Relaxed surfaces of RbTlGaAlS4 (C2/c)

Miller indices refer to the conventional cell with roughly a = 10.4 Å, b = 10.4 Å, c = 15.4 Å, beta = 99.7°. A slab's termination, or an adsorbate's site, needn't be the most stable one. Unless it was free, the lattice is the bulk crystal's, which may come from another functional.

A (001) slab (4 Al, 4 Ga, 4 Rb, 16 S and 4 Tl atoms), relaxed in r2SCAN:
32
Lattice="7.369 0 0 0.0038 7.369 0 0 0 28.8728" pbc="T T F"
S 2.788 5.517 7.924
S 2.784 1.863 8.019
Rb 6.433 1.851 8.364
Tl 6.487 5.536 8.866
Al 2.784 3.737 9.284
Ga 2.788 7.326 9.274
S 0.906 0.026 10.621
S 4.645 0.004 10.647
S 0.931 3.674 10.612
S 4.619 3.696 10.637
Ga 0.975 5.533 11.942
Al 4.585 5.532 11.953
Tl 2.782 1.805 12.572
Rb 6.469 1.871 12.84
S 6.449 5.527 13.247
S 2.794 5.548 13.321
S 0.924 1.842 15.626
S 4.579 1.821 15.552
Rb 0.904 5.498 16.033
Tl 4.591 5.564 16.3
Al 2.788 1.837 16.919
Ga 6.397 1.836 16.931
S 2.754 3.673 18.236
S 2.728 7.365 18.226
S 6.442 3.695 18.261
S 6.466 7.343 18.251
Ga 4.585 0.043 19.599
Al 4.588 3.632 19.589
Tl 0.886 1.833 20.006
Rb 0.94 5.518 20.508
S 4.585 1.852 20.949
S 4.588 5.506 20.853
